Relaxed structures from a DFT study of these cases:
- C on Si's site with added H near the interface of HfO2/SiO2 on Si0.75Ge0.25(001) strained to Si
- C on Si's site near the interface of HfO2/SiO2 on Si0.75Ge0.25(001) strained to Si

They can include metastable forms and reference structures, such as a clean host or a free molecule. Learned potentials proposed many of the starting structures, and made any amorphous part.

A periodic cell (CGe22H5Hf33O130Si99, net moment 1 μB), relaxed in r2SCAN:
290
Lattice="10.8885 0 0 0 10.8885 0 1.0626 -0.3853 38.1647" pbc="T T T"
O 2.803 2.736 0.085
O 8.269 8.112 0.135
Si 4.01 3.829 0.236
Si 9.438 9.243 0.213
Si 1.551 1.722 0.327
Si 1.955 7.025 0.299
Si 4.022 9.362 0.288
Si 7.165 6.955 0.405
Si 7.457 1.774 0.493
Si 9.092 3.544 0.494
Ge 2.773 0.026 1.547
Si 0.196 8.099 1.51
Si 8.464 0.02 1.64
Si 5.626 2.732 1.624
Si 3.024 5.471 1.644
Ge 5.54 8.148 1.631
Ge 8.251 5.36 1.743
Ge 10.907 2.721 1.764
Si 4.233 1.334 2.954
Ge 1.507 4.177 2.999
Si 9.756 6.756 2.975
Si 1.469 9.487 2.976
Ge 6.967 9.582 2.973
Si 6.863 4.057 3.141
Si 4.288 6.772 3.113
Si 9.714 1.264 3.176
Si 5.551 -0.008 4.384
Ge 2.864 2.696 4.37
Si 8.291 2.678 4.433
Si 0.15 5.467 4.442
Ge 8.343 8.127 4.356
Si 2.858 8.159 4.371
Si 5.595 5.435 4.521
Si 0.197 10.806 4.47
Si 6.911 1.33 5.75
Si 1.508 1.329 5.817
Si 4.198 4.066 5.786
Si 9.679 4.06 5.788
Si 1.514 6.817 5.76
Si 6.985 6.794 5.832
Si 4.228 9.488 5.784
Si 9.681 9.488 5.78
Ge 8.279 -0.038 7.136
Ge 5.556 2.683 7.144
Si 2.897 -0.006 7.153
Si 11.005 2.683 7.189
Ge 2.843 5.434 7.165
Si 8.366 5.449 7.175
Si 5.587 8.121 7.198
Ge 11.012 8.113 7.17
Si 1.472 4.065 8.549
Ge 6.952 4.096 8.526
Ge 1.506 9.531 8.545
Si 4.224 1.32 8.559
Si 9.606 1.337 8.562
Si 4.256 6.721 8.592
Si 9.678 6.774 8.615
Si 6.948 9.483 8.564
Si 5.612 -0.02 9.908
Si 10.936 -0.041 9.892
Si 2.88 2.733 9.873
Ge 2.894 8.115 9.948
Ge 8.211 2.673 10.009
Si 5.581 5.344 10.004
Si 11.038 5.405 9.962
Si 8.297 8.146 9.959
Si 1.452 1.361 11.083
Si 9.624 4.083 11.297
Si 1.55 6.726 11.341
Si 6.927 6.776 11.302
Si 4.307 9.511 11.262
Si 4.359 3.82 11.411
Si 9.599 9.551 11.367
Si 6.694 1.418 11.45
C 5.231 2.329 12.276
Ge 2.843 0.05 12.423
Ge 11.029 2.665 12.535
Si 3.052 5.438 12.695
Ge 8.301 5.466 12.729
Si 11.036 8.137 12.674
Ge 5.67 8.196 12.741
Si 8.235 0.085 12.796
Si 4.301 1.443 13.705
H 6.196 3.272 13.779
Si 1.587 9.55 13.843
Ge 1.527 4.104 13.865
Si 9.759 1.357 14.082
Si 9.695 6.843 14.12
Si 4.247 6.912 14.182
Ge 7.033 9.578 14.327
Si 7.118 4.251 14.43
Si 2.712 2.542 15.104
Si 5.021 10.561 15.184
Si 0.586 0.186 15.262
Si 10.963 5.259 15.269
Si 3.27 8.826 15.286
Si 8.827 3.008 15.438
Si 5.854 5.888 15.549
O 1.748 1.302 15.569
Si 8.249 7.927 15.661
O 9.98 4.088 15.928
O 6.98 6.972 16.023
H 0.903 5.917 16.303
O 3.121 3.266 16.51
H 5.172 0.229 16.562
O 8.294 2.171 16.74
O 11.262 10.337 16.721
O 2.543 8.739 16.789
O 5.088 5.5 16.931
O 8.972 8.143 17.124
Si 1.339 9.413 17.669
O 6.537 3.611 17.969
Si 2.634 3.356 18.058
O 10.101 5.942 18.144
Si 7.901 2.759 18.197
O 1.119 3.981 18.199
Si 5.342 4.662 18.279
O 11.291 8.276 18.344
Si 9.856 7.534 18.35
O 2.698 1.878 18.682
O 9.259 3.519 18.7
O 3.867 4.166 18.764
Si 10.564 4.517 18.796
O 2.009 10.26 18.872
O 7.429 1.593 19.188
O 5.966 5.556 19.473
Si 2.106 0.772 19.681
O 9.072 7.761 19.781
O 0.607 1.3 20.05
O 6.692 10.109 20.148
Si 7.556 0.583 20.431
O 10.797 4.767 20.37
O 9.158 0.298 20.571
O 2.976 0.617 21.03
Si 6.412 5.192 20.986
Si 10.421 1.059 21.207
O 7.863 4.549 21.254
Si 9.233 8.009 21.379
Hf 6.024 8.825 21.47
O 5.312 4.159 21.618
O 6.405 6.675 21.67
O 10.393 8.981 21.748
O 7.122 1.22 21.84
O 3.284 5.772 21.822
Hf 9.766 4.491 21.97
O 4.173 8.248 22.038
O 10.059 2.441 22.054
O 9.357 6.599 22.233
O 7.885 8.583 22.198
O 2.871 3.16 22.336
O 1.574 7.712 22.307
Si 3.911 4.38 22.361
O 11.066 0.301 22.49
Si 3.039 7.201 22.526
O 5.42 10.291 22.742
Hf 3.174 1.053 22.95
O 11.319 4.83 23.305
Hf 0.719 9.25 23.284
O 2.61 9.973 23.442
Hf 7.608 6.647 23.484
Hf 6.601 0.858 23.717
O 4.925 1.97 23.754
O 1.612 1.825 23.896
O 3.858 4.618 24.016
O 6.494 5.024 23.98
Hf 10.455 1.553 24.111
O 8.885 4.877 24.103
O 8.431 1.994 24.177
O 3.369 7.223 24.202
O 5.905 7.629 24.198
Hf 1.868 3.839 24.338
Hf 4.459 9.205 24.287
O 11.483 7.839 24.816
Hf 10.448 6.043 24.893
O 8.748 7.461 24.946
O 10.653 10.613 24.888
Hf 5.063 5.939 25.144
O 6.237 10.152 25.062
O 3.735 0.346 25.222
Hf 7.528 3.621 25.17
O 11.016 3.084 25.416
O 1.397 5.49 25.629
O 6.601 1.679 25.718
Hf 4.562 2.208 25.892
O 2.735 3.018 26.061
O 5.609 4.022 26.085
Hf 2.174 7.325 26.169
O 3.732 8.781 26.19
O 6.714 6.279 26.485
O 3.777 6.031 26.665
O 8.618 9.772 26.684
O 9.802 5.998 26.766
Hf 6.834 -0.245 26.927
Hf 8.312 7.588 26.943
Hf 10.537 10.427 26.943
O 1.469 0.779 27.005
O 1.293 9.123 27.028
O 8.012 3.761 27.066
Hf 3.034 10.479 27.066
O 9.936 1.458 27.191
Hf 0.947 2.717 27.313
O 4.707 0.888 27.517
O 6.509 8.815 27.721
Hf 6.519 4.914 28.047
O 1.957 6.905 28.229
O 9.982 7.941 28.184
O 7.28 1.13 28.359
O 10.401 3.914 28.362
Hf 8.887 2.497 28.539
O 2.248 3.787 28.476
O 4.913 3.659 28.596
Hf 3.385 5.467 28.647
O 8.031 6.17 28.705
Hf 9.962 5.853 28.911
O 5.23 6.381 29.006
O 2.777 9.722 29.029
O 10.628 10.333 29.026
Hf 0.84 8.509 29.138
Hf 5.605 1.879 29.363
O 0.924 1.863 29.501
Hf 5.766 8.32 29.547
O 7.301 3.465 29.561
O 5.418 10.479 29.82
O 3.733 1.505 30.051
O 11.076 6.931 30.274
O 9.282 1.879 30.433
Hf 2.356 2.962 30.355
O 2.91 5.106 30.534
O 7.378 8.184 30.526
Hf 10.899 0.484 30.741
Hf 3.616 10.36 30.679
O 9.531 4.663 30.892
O 4.404 8.463 31.049
O 0.909 9.355 31.047
O 5.846 2.503 31.398
Hf 7.926 3.236 31.553
O 1.944 0.85 31.751
O 1.048 3.684 31.803
Si 10.568 4.497 32.111
Si 7.702 8.39 32.095
O 3.491 3.371 32.227
O 7.063 4.92 32.224
Hf 11.154 7.862 32.301
O 9.874 0.081 32.429
O 2.381 7.207 32.416
O 9.162 7.828 32.362
O 7.454 9.94 32.457
Hf 2.504 5.177 32.608
Si 4.823 2.594 32.67
O 7.797 1.693 32.78
O 11.224 5.806 32.78
O 6.489 7.58 32.913
O 3.203 9.828 32.857
O 4.253 1.107 33.036
Si 8.399 0.232 33.07
Si 2.739 0.467 33.142
O 4.709 5.933 33.086
Hf 4.041 7.942 33.12
O 9.742 3.574 33.205
Si 6.358 5.926 33.238
O 5.42 3.312 34.009
O 11.175 8.708 34.097
O 1.903 0.767 34.453
O 2.425 5.167 34.57
O 8.247 0.044 34.693
O 7.16 5.818 34.655
Si 9.955 3.415 34.869
O 3.399 7.579 34.976
O 11.482 2.868 35.207
O 8.762 2.485 35.405
O 9.614 4.893 35.412
O 9.234 7.445 35.398
O 3.462 2.52 35.481
Si 5.089 2.775 35.531
Si 10.733 8.113 35.523
O 6.167 1.54 35.65
Si 1.928 1.943 35.58
Si 8.463 6.036 35.612
Si 2.418 6.415 35.595
Si 7.78 1.216 35.702
O 11.799 6.948 35.872
O 5.418 3.752 36.797
O 10.786 9.175 36.783
O 1.821 1.244 37.037
O 2.812 5.828 37.064
O 7.842 5.948 37.111
O 8.09 0.747 37.207
H 5.736 9.552 37.246
H 10.648 3.593 37.338
O 3.966 7.881 37.981

A periodic cell (CGe22H5Hf33O130Si99, net moment 1 μB), relaxed in r2SCAN:
290
Lattice="10.8885 0 0 0 10.8885 0 1.0626 -0.3853 38.1647" pbc="T T T"
O 2.843 2.772 0.097
O 8.314 8.143 0.141
Si 4.051 3.867 0.236
Si 9.479 9.278 0.21
Si 1.593 1.757 0.337
Si 1.999 7.065 0.301
Si 4.068 9.4 0.294
Si 7.206 6.988 0.41
Si 7.5 1.812 0.498
Si 9.14 3.582 0.497
Si 0.246 8.146 1.518
Ge 2.825 0.065 1.562
Si 8.512 0.061 1.649
Si 5.678 2.782 1.637
Ge 5.588 8.189 1.643
Ge 8.302 5.398 1.75
Si 3.071 5.515 1.653
Ge 0.064 2.763 1.778
Si 4.29 1.379 2.96
Ge 1.555 4.219 3.007
Si 9.806 6.797 2.977
Si 1.519 9.532 2.992
Ge 7.016 9.625 2.982
Si 4.335 6.817 3.126
Si 9.763 1.304 3.189
Si 6.918 4.109 3.161
Si 5.606 0.041 4.404
Ge 2.926 2.745 4.382
Si 2.915 8.211 4.396
Ge 8.397 8.17 4.365
Si 0.255 -0.03 4.492
Si 8.347 2.724 4.455
Si 0.198 5.511 4.455
Si 5.651 5.495 4.545
Si 1.585 1.377 5.834
Si 6.965 1.38 5.77
Si 4.258 4.115 5.799
Si 9.741 4.102 5.812
Si 1.567 6.858 5.769
Si 4.285 9.546 5.814
Si 9.732 9.531 5.785
Si 7.036 6.864 5.861
Ge 8.334 0.003 7.154
Si 2.972 0.06 7.204
Si 0.215 2.74 7.214
Ge 5.596 2.723 7.175
Ge 2.907 5.488 7.185
Si 8.404 5.488 7.189
Ge 11.065 8.159 7.18
Si 5.661 8.214 7.255
Si 9.698 1.372 8.538
Ge 6.995 4.131 8.547
Si 4.307 1.368 8.641
Si 1.58 4.109 8.597
Si 4.319 6.781 8.603
Si 9.722 6.812 8.605
Ge 1.567 9.569 8.552
Si 6.981 9.621 8.649
Si 11.002 -0.006 9.914
Si 8.345 8.196 9.943
Ge 8.308 2.694 9.98
Si 2.992 2.797 9.979
Si 5.613 5.391 10.039
Si 11.109 5.465 9.957
Ge 2.974 8.188 9.979
Si 5.759 0.195 10.096
Si 1.519 1.398 11.105
Si 9.682 4.136 11.239
Si 1.602 6.784 11.33
Si 6.962 6.843 11.272
Si 4.389 9.613 11.26
Si 9.665 9.543 11.356
Si 4.434 3.935 11.579
Si 6.98 1.707 11.784
Ge 2.966 0.162 12.492
Ge 11.011 2.652 12.536
H 7.939 2.6 12.701
Ge 8.254 5.428 12.67
Si 2.997 5.49 12.744
Ge 5.654 8.202 12.747
Si 11.098 8.167 12.653
Si 8.311 -0.046 12.84
C 5.537 2.769 12.757
Si 4.402 1.567 13.842
Si 1.65 9.604 13.832
Si 6.781 3.863 13.897
Ge 1.491 4.076 13.889
Si 9.69 6.84 14.012
Si 9.773 1.291 14.076
Si 4.218 6.941 14.199
Ge 7.016 9.488 14.365
Si 2.701 2.541 15.159
Si 8.563 2.909 15.236
Si 10.784 5.181 15.192
Si 0.597 0.194 15.275
Si 3.282 8.865 15.323
Si 5.073 10.592 15.263
Si 5.794 5.621 15.356
O 1.748 1.301 15.639
Si 8.199 7.733 15.6
O 9.599 4.123 15.679
O 7.11 6.526 15.745
H 0.628 5.756 16.336
O 3.091 3.291 16.547
O 8.066 2.182 16.615
H 5.283 0.169 16.666
O 11.213 10.307 16.7
O 5.13 5.337 16.829
O 2.507 8.73 16.8
O 8.824 7.971 17.108
Si 1.272 9.38 17.657
Si 7.842 2.682 18.136
Si 2.593 3.352 18.084
O 6.458 3.517 18.116
O 1.063 3.938 18.186
O 10.031 5.872 18.185
Si 5.301 4.632 18.262
Si 9.773 7.463 18.334
O 11.197 8.232 18.277
O 9.233 3.416 18.589
O 2.671 1.868 18.702
O 3.809 4.201 18.776
Si 10.502 4.436 18.788
O 1.919 10.235 18.871
O 7.481 1.448 19.092
O 5.916 5.583 19.429
Si 2.054 0.749 19.675
O 9.024 7.739 19.777
O 0.561 1.29 20.05
O 6.671 10.048 20.134
Si 7.538 0.523 20.4
O 10.731 4.646 20.365
O 9.132 0.231 20.611
Si 6.38 5.178 20.933
O 2.927 0.574 21.02
Si 10.391 1.02 21.216
O 7.829 4.52 21.198
Si 9.201 7.977 21.374
Hf 5.999 8.78 21.462
O 5.284 4.145 21.578
O 6.383 6.643 21.654
O 7.07 1.201 21.785
O 3.251 5.745 21.816
O 10.365 8.939 21.754
Hf 9.709 4.443 21.974
O 4.147 8.217 22.038
O 10.018 2.396 22.068
O 9.322 6.559 22.217
O 7.858 8.55 22.203
O 2.85 3.131 22.317
Si 3.891 4.352 22.34
O 1.548 7.682 22.308
O 11.059 0.269 22.491
Si 3.013 7.17 22.525
O 5.398 10.259 22.725
Hf 3.141 1.023 22.932
O 11.287 4.798 23.293
Hf 0.696 9.222 23.282
O 2.589 9.944 23.439
Hf 7.58 6.618 23.477
Hf 6.577 0.838 23.676
O 4.898 1.94 23.729
O 1.591 1.804 23.89
O 3.842 4.585 23.999
O 6.468 4.992 23.972
Hf 10.435 1.528 24.113
O 8.856 4.847 24.098
O 8.405 1.964 24.161
O 3.346 7.192 24.201
O 5.88 7.599 24.189
Hf 1.845 3.818 24.321
Hf 4.44 9.181 24.276
O 11.459 7.814 24.817
Hf 10.427 6.017 24.881
O 8.727 7.434 24.933
O 10.637 10.589 24.889
O 6.219 10.136 25.041
Hf 5.038 5.909 25.136
O 3.714 0.323 25.214
Hf 7.5 3.591 25.166
O 10.996 3.062 25.411
O 1.378 5.467 25.615
O 6.575 1.659 25.693
Hf 4.537 2.184 25.868
O 2.714 3.001 26.051
O 5.585 3.998 26.086
Hf 2.154 7.303 26.163
O 3.713 8.759 26.18
O 6.696 6.261 26.478
O 3.757 6.009 26.662
O 8.603 9.755 26.671
O 9.787 5.982 26.758
Hf 6.821 -0.256 26.904
Hf 8.298 7.571 26.93
Hf 10.522 10.407 26.943
O 1.455 0.763 27.007
O 1.28 9.108 27.023
O 7.993 3.744 27.059
Hf 3.02 10.461 27.057
O 9.923 1.439 27.187
Hf 0.938 2.704 27.308
O 4.687 0.883 27.507
O 6.492 8.809 27.711
Hf 6.507 4.904 28.045
O 1.938 6.887 28.224
O 9.974 7.931 28.17
O 7.262 1.122 28.341
O 10.388 3.901 28.355
Hf 8.874 2.482 28.531
O 2.239 3.777 28.474
O 4.902 3.662 28.615
Hf 3.378 5.459 28.648
O 8.023 6.16 28.7
Hf 9.955 5.844 28.902
O 5.222 6.38 29.002
O 2.771 9.705 29.021
O 10.618 10.321 29.029
Hf 0.832 8.499 29.132
Hf 5.594 1.868 29.357
O 0.92 1.856 29.506
Hf 5.764 8.32 29.543
O 7.297 3.456 29.558
O 5.406 10.476 29.816
O 3.726 1.496 30.053
O 11.063 6.928 30.27
O 9.272 1.866 30.427
Hf 2.353 2.958 30.356
O 2.898 5.104 30.535
O 7.38 8.198 30.523
Hf 10.896 0.478 30.739
Hf 3.602 10.351 30.675
O 9.535 4.652 30.893
O 4.402 8.46 31.046
O 0.919 9.35 31.042
O 5.849 2.493 31.395
Hf 7.925 3.231 31.548
O 1.944 0.846 31.759
O 1.053 3.677 31.811
Si 10.573 4.493 32.112
Si 7.708 8.396 32.093
O 3.501 3.372 32.226
O 7.071 4.917 32.23
Hf 11.16 7.859 32.297
O 9.879 0.083 32.435
O 2.389 7.203 32.417
O 9.168 7.834 32.36
O 7.46 9.943 32.471
Hf 2.51 5.174 32.614
Si 4.83 2.592 32.671
O 7.806 1.697 32.788
O 11.23 5.804 32.777
O 6.497 7.58 32.909
O 3.21 9.829 32.858
O 4.258 1.11 33.046
Si 8.406 0.237 33.08
Si 2.746 0.467 33.147
O 4.72 5.933 33.095
Hf 4.051 7.942 33.115
O 9.753 3.577 33.214
Si 6.37 5.927 33.242
O 5.435 3.313 34.006
O 11.192 8.711 34.091
O 1.922 0.774 34.467
O 2.434 5.181 34.578
O 8.261 0.056 34.706
O 7.18 5.83 34.659
Si 9.973 3.426 34.875
O 3.413 7.594 34.975
O 11.5 2.877 35.216
O 8.782 2.498 35.417
O 9.632 4.905 35.418
O 9.254 7.461 35.401
O 3.482 2.537 35.489
Si 5.109 2.79 35.534
Si 10.754 8.128 35.523
Si 1.95 1.956 35.587
Si 8.483 6.052 35.615
Si 2.435 6.433 35.6
Si 7.799 1.231 35.714
O 6.186 1.556 35.664
O 11.816 6.964 35.884
O 5.445 3.778 36.792
O 10.813 9.2 36.777
O 1.854 1.268 37.053
O 2.843 5.862 37.073
O 7.871 5.977 37.12
O 8.114 0.772 37.223
H 10.701 3.637 37.345
H 5.781 9.591 37.253
O 4.017 7.917 37.982

A periodic cell (CGe22H5Hf33O130Si99, charge +1), relaxed in r2SCAN:
290
Lattice="10.8885 0 0 0 10.8885 0 1.0626 -0.3853 38.1647" pbc="T T T"
O 2.878 2.794 0.108
Si 4.082 3.895 0.217
O 8.344 8.168 0.153
Si 9.509 9.304 0.193
Si 1.625 1.78 0.33
Si 2.034 7.093 0.286
Si 4.106 9.427 0.283
Si 7.238 7.01 0.399
Si 7.535 1.839 0.483
Si 9.181 3.61 0.483
Si 0.283 8.179 1.503
Ge 2.865 0.092 1.557
Si 8.552 0.092 1.637
Si 5.718 2.819 1.621
Si 3.109 5.543 1.638
Ge 5.625 8.217 1.638
Ge 8.343 5.424 1.74
Ge 0.1 2.792 1.772
Si 4.335 1.415 2.944
Ge 1.597 4.248 2.993
Si 9.847 6.83 2.961
Si 1.556 9.558 2.981
Ge 7.055 9.657 2.968
Si 6.961 4.136 3.15
Si 4.372 6.842 3.113
Si 9.801 1.332 3.18
Si 5.655 0.085 4.389
Ge 2.968 2.777 4.369
Si 8.395 2.758 4.446
Si 0.244 5.546 4.439
Si 2.953 8.237 4.382
Ge 8.442 8.206 4.353
Si 0.293 -0.003 4.481
Si 5.694 5.523 4.529
Si 1.623 1.407 5.817
Si 7.023 1.411 5.765
Si 4.305 4.143 5.787
Si 9.796 4.137 5.797
Si 1.608 6.887 5.763
Si 7.082 6.895 5.838
Si 4.324 9.588 5.78
Si 9.776 9.562 5.785
Si 2.995 0.075 7.179
Ge 8.402 0.053 7.161
Si 0.272 2.778 7.203
Ge 5.649 2.754 7.16
Ge 2.957 5.517 7.173
Si 8.462 5.527 7.166
Ge 0.22 8.186 7.178
Si 5.705 8.266 7.202
Ge 7.055 4.173 8.518
Si 4.36 6.862 8.549
Si 4.324 1.397 8.592
Si 9.785 1.412 8.557
Si 1.641 4.134 8.595
Si 9.767 6.843 8.609
Ge 1.597 9.599 8.56
Si 7.041 9.633 8.614
Si 5.696 5.517 9.938
Si 11.16 5.484 9.946
Si 8.405 8.253 9.944
Si 11.091 0.048 9.958
Si 5.716 0.142 10.017
Si 3.07 2.824 9.977
Ge 8.387 2.755 9.959
Ge 3.002 8.207 9.97
Si 1.637 1.426 11.185
Si 9.764 4.147 11.261
Si 1.631 6.801 11.337
Si 7.035 6.889 11.267
Si 4.414 9.581 11.307
Si 4.579 4.064 11.415
Si 9.683 9.622 11.378
Si 6.915 1.625 11.487
C 5.882 3.005 12.47
Ge 3.008 0.1 12.597
Ge 11.055 2.645 12.562
Ge 8.368 5.5 12.649
Si 3.065 5.451 12.694
Si 11.113 8.197 12.669
Si 8.236 0.065 12.82
Ge 5.678 8.175 12.779
H 5.2 2.371 13.113
Si 6.898 4.013 13.844
Ge 1.571 4.054 13.88
Si 1.654 9.569 13.914
Si 9.767 6.853 14.047
Si 9.747 1.301 14.076
Si 4.224 6.859 14.192
Si 4.193 1.075 14.405
Ge 7.006 9.493 14.384
Si 8.594 2.956 15.217
Si 10.872 5.181 15.21
Si 0.509 0.15 15.324
Si 2.582 2.503 15.303
Si 5.832 5.627 15.359
Si 3.201 8.656 15.435
Si 8.24 7.749 15.613
Si 5.03 10.205 15.63
O 9.668 4.13 15.661
O 7.119 6.569 15.736
O 1.487 1.382 15.778
H 0.701 5.734 16.373
O 7.99 2.285 16.573
O 2.997 3.33 16.615
O 11.135 10.19 16.7
O 5.197 5.241 16.808
O 2.366 8.528 16.862
H 5.319 10.59 17.038
O 8.811 7.996 17.128
Si 1.199 9.316 17.71
Si 7.806 2.662 18.144
Si 2.543 3.389 18.171
O 6.387 3.433 18.229
O 1.013 3.959 18.246
O 9.97 5.871 18.169
Si 5.291 4.612 18.295
Si 9.703 7.452 18.391
O 11.119 8.236 18.414
O 9.189 3.413 18.586
O 2.653 1.902 18.766
O 3.774 4.261 18.795
Si 10.439 4.45 18.821
O 1.927 10.255 18.801
O 7.521 1.352 19.017
O 5.924 5.595 19.417
Si 2.028 0.734 19.684
O 8.924 7.702 19.809
O 11.407 1.235 20.033
O 6.641 10.015 20.119
Si 7.513 0.488 20.38
O 10.662 4.686 20.385
O 9.1 0.194 20.63
Si 6.366 5.177 20.936
O 2.89 0.526 21.023
Si 10.359 0.992 21.219
O 7.804 4.501 21.194
Si 9.157 7.964 21.403
Hf 5.972 8.766 21.472
O 5.256 4.146 21.555
O 7.022 1.198 21.739
O 6.371 6.638 21.658
O 10.345 8.914 21.735
O 3.219 5.727 21.813
Hf 9.665 4.423 22.009
O 4.121 8.197 22.023
O 10.003 2.381 22.05
O 9.284 6.548 22.241
O 7.829 8.555 22.235
O 2.836 3.108 22.299
Si 3.867 4.336 22.332
O 1.524 7.667 22.302
O 11.031 0.248 22.493
Si 2.988 7.155 22.523
O 5.361 10.256 22.717
Hf 3.123 1.003 22.936
O 11.263 4.783 23.295
Hf 0.671 9.202 23.279
O 2.562 9.923 23.44
Hf 7.553 6.617 23.503
Hf 6.557 0.833 23.653
O 4.879 1.932 23.718
O 1.57 1.791 23.88
O 3.821 4.567 23.991
O 6.444 4.98 23.967
Hf 10.416 1.512 24.118
O 8.385 1.957 24.136
O 8.833 4.836 24.106
O 3.324 7.179 24.196
O 5.851 7.593 24.192
Hf 1.823 3.805 24.321
Hf 4.415 9.174 24.28
O 11.441 7.801 24.815
Hf 10.409 6.006 24.888
O 8.714 7.429 24.943
O 10.619 10.576 24.89
O 6.203 10.134 25.024
Hf 5.012 5.893 25.134
O 3.693 0.312 25.2
Hf 7.474 3.577 25.166
O 10.98 3.047 25.41
O 1.361 5.455 25.613
O 6.559 1.651 25.676
Hf 4.519 2.174 25.859
O 2.696 2.989 26.046
O 5.562 3.986 26.083
Hf 2.135 7.293 26.163
O 3.695 8.749 26.179
O 6.683 6.248 26.469
O 3.739 6 26.661
O 8.586 9.749 26.669
O 9.775 5.973 26.763
Hf 6.804 -0.263 26.892
Hf 8.282 7.567 26.937
Hf 10.504 10.397 26.946
O 1.439 0.755 27.006
O 1.264 9.099 27.02
O 7.975 3.734 27.055
Hf 3.002 10.453 27.054
O 9.908 1.431 27.182
Hf 0.926 2.696 27.31
O 4.671 0.875 27.495
O 6.477 8.801 27.702
Hf 6.495 4.9 28.046
O 1.922 6.879 28.222
O 9.96 7.928 28.169
O 7.246 1.117 28.328
O 10.373 3.893 28.353
Hf 8.86 2.474 28.525
O 2.229 3.773 28.473
O 4.891 3.658 28.619
Hf 3.367 5.455 28.648
O 8.01 6.155 28.701
Hf 9.944 5.837 28.902
O 5.212 6.378 28.998
O 2.76 9.697 29.014
O 10.606 10.315 29.031
Hf 0.822 8.495 29.128
Hf 5.584 1.862 29.352
O 0.914 1.851 29.507
Hf 5.759 8.318 29.539
O 7.289 3.452 29.554
O 5.393 10.469 29.808
O 3.718 1.489 30.052
O 11.052 6.926 30.27
O 9.261 1.858 30.423
Hf 2.349 2.955 30.355
O 2.889 5.102 30.537
O 7.378 8.206 30.521
Hf 10.889 0.475 30.738
Hf 3.588 10.344 30.668
O 9.533 4.646 30.893
O 4.395 8.455 31.041
O 0.923 9.348 31.037
O 5.849 2.483 31.391
Hf 7.921 3.227 31.542
O 1.941 0.845 31.763
O 1.053 3.673 31.814
Si 10.574 4.49 32.11
Si 7.707 8.401 32.09
O 3.504 3.372 32.224
O 7.074 4.914 32.232
Hf 11.161 7.855 32.287
O 9.879 0.083 32.437
O 2.391 7.2 32.416
O 9.168 7.84 32.362
O 7.457 9.946 32.477
Hf 2.51 5.172 32.612
Si 4.832 2.589 32.666
O 7.807 1.702 32.797
O 11.23 5.802 32.776
O 6.497 7.581 32.904
O 3.212 9.828 32.856
Si 8.407 0.239 33.081
Si 2.748 0.466 33.147
O 4.259 1.113 33.055
O 4.724 5.932 33.1
Hf 4.055 7.942 33.105
O 9.759 3.577 33.219
Si 6.375 5.929 33.24
O 5.444 3.313 33.998
O 11.209 8.71 34.084
O 1.933 0.777 34.473
O 2.433 5.187 34.583
O 8.268 0.06 34.71
O 7.191 5.838 34.658
Si 9.983 3.433 34.873
O 3.42 7.605 34.973
O 11.51 2.883 35.224
O 8.796 2.507 35.43
O 9.644 4.912 35.423
O 9.268 7.471 35.407
O 3.495 2.548 35.498
Si 5.122 2.799 35.523
Si 10.77 8.136 35.514
Si 1.963 1.964 35.584
Si 8.497 6.061 35.607
Si 2.445 6.444 35.593
Si 7.811 1.24 35.712
O 6.199 1.567 35.677
O 11.829 6.977 35.902
O 5.463 3.799 36.777
O 10.83 9.222 36.764
O 1.876 1.283 37.059
O 2.869 5.882 37.071
O 7.891 5.995 37.121
O 8.131 0.783 37.226
H 5.823 9.622 37.248
H 10.757 3.677 37.342
O 4.056 7.944 37.978
